Relaxed structures: Fm-3m CaTe(100) on F-43m YPtSb(110)

3 cells of CaTe(100) on 2 of YPtSb(110), with [011] along [1-10]; the film is strained by +3.2% and −2.7% in the plane and +0.1% along its normal. The learned potential PET-MAD placed the film on the substrate, for up to three pairs of terminations. DFT then relaxed up to 6 Å on each side of the interface, with the rest of the substrate held and the rest of the film rigid, and the same atoms of each slab alone.

The interface (18 Ca, 20 Pt, 20 Sb, 18 Te and 20 Y atoms), relaxed in r2SCAN+rVV10:
96
Lattice="4.6425 0 0 0 13.131 0 0 0 53.76" pbc="T T F"
Sb 2.32 6.561 6.897
Sb 2.32 13.127 6.897
Y 2.323 3.272 6.998
Y 2.323 9.838 6.998
Pt 0.002 4.957 7.192
Pt 0.002 11.523 7.192
Y 0 0.022 9.321
Pt 2.319 1.679 9.302
Sb 4.642 3.266 9.327
Y 0 6.588 9.321
Pt 2.319 8.244 9.302
Sb 4.642 9.832 9.327
Sb 2.321 0 11.639
Y 2.321 3.283 11.639
Pt 0 4.924 11.639
Sb 2.321 6.566 11.639
Y 2.321 9.848 11.639
Pt 0 11.49 11.639
Y 0 0 13.96
Pt 2.321 1.641 13.96
Sb 0 3.283 13.96
Y 0 6.566 13.96
Pt 2.321 8.207 13.96
Sb 0 9.848 13.96
Sb 2.321 0 16.282
Y 2.321 3.283 16.282
Pt 0 4.924 16.282
Sb 2.321 6.566 16.282
Y 2.321 9.848 16.282
Pt 0 11.49 16.282
Y 0 0 18.603
Pt 2.321 1.641 18.603
Sb 0 3.283 18.603
Y 0 6.566 18.603
Pt 2.321 8.207 18.603
Sb 0 9.848 18.603
Sb 2.321 0 20.924
Y 2.321 3.283 20.924
Pt 0 4.924 20.924
Sb 2.321 6.566 20.924
Y 2.321 9.848 20.924
Pt 0 11.49 20.924
Y 0 0 23.245
Pt 2.321 1.641 23.245
Sb 0 3.283 23.245
Y 0 6.566 23.245
Pt 2.321 8.207 23.245
Sb 0 9.848 23.245
Y 2.321 3.33 25.516
Pt 0 11.478 25.499
Sb 2.321 13.052 25.533
Pt 0 5.035 25.625
Y 2.321 9.812 25.591
Sb 2.321 6.546 25.665
Pt 2.321 1.589 27.625
Sb 0 3.087 27.724
Pt 2.322 8.18 27.827
Sb 0 9.876 27.856
Y 0.001 13.046 27.92
Y 0 6.524 28.141
Ca 2.323 10.576 30.496
Ca 2.322 2.123 30.672
Te 0.001 4.432 30.943
Te 0.001 12.951 30.933
Te 0.001 8.451 31.079
Ca 2.322 6.452 31.309
Te 2.323 2.03 34.015
Te 2.323 10.772 34.028
Ca 0.002 12.948 34.099
Ca 0.002 4.195 34.154
Ca 0.001 8.625 34.203
Te 2.323 6.395 34.287
Ca 2.323 2.022 37.313
Te 0.001 4.21 37.313
Ca 2.323 6.399 37.313
Te 0.001 8.588 37.313
Ca 2.323 10.776 37.313
Te 0.001 12.964 37.313
Te 2.323 2.022 40.497
Ca 0.001 4.21 40.497
Te 2.323 6.399 40.497
Ca 0.001 8.588 40.497
Te 2.323 10.776 40.497
Ca 0.001 12.964 40.497
Te 0.004 4.211 43.646
Te 0.004 8.588 43.646
Te 0.004 12.965 43.646
Ca 2.329 2.024 43.697
Ca 2.329 6.401 43.697
Ca 2.329 10.778 43.697
Ca 0.005 4.212 46.737
Ca 0.005 8.589 46.737
Ca 0.005 12.966 46.737
Te 2.325 2.023 46.901
Te 2.325 6.4 46.901
Te 2.325 10.777 46.901

The strained slab of Fm-3m CaTe(100) alone (18 Ca and 18 Te atoms), relaxed in r2SCAN+rVV10:
36
Lattice="4.6425 0 0 0 13.131 0 0 0 30.24" pbc="T T F"
Te 0.004 4.183 7.125
Te 0.002 8.56 7.125
Te 0.002 12.936 7.124
Ca 2.325 1.993 7.29
Ca 2.328 6.371 7.291
Ca 2.325 10.747 7.289
Ca 0.002 4.181 10.325
Ca 0.001 8.558 10.326
Ca 0.001 12.935 10.325
Te 2.322 1.992 10.379
Te 2.322 6.37 10.379
Te 2.321 10.747 10.379
Ca 2.322 1.994 13.528
Te 0.001 4.182 13.528
Ca 2.322 6.371 13.528
Te 0.001 8.559 13.528
Ca 2.322 10.748 13.528
Te 0.001 12.936 13.528
Te 2.322 1.994 16.712
Ca 0.001 4.182 16.712
Te 2.322 6.371 16.712
Ca 0.001 8.559 16.712
Te 2.322 10.748 16.712
Ca 0.001 12.936 16.712
Ca 2.328 1.996 19.911
Te 0.003 4.183 19.861
Ca 2.328 6.373 19.911
Te 0.003 8.56 19.861
Ca 2.328 10.75 19.911
Te 0.003 12.937 19.861
Ca 0.004 4.183 22.952
Ca 0.004 8.56 22.952
Ca 0.004 12.937 22.952
Te 2.325 1.995 23.116
Te 2.325 6.372 23.116
Te 2.325 10.749 23.116
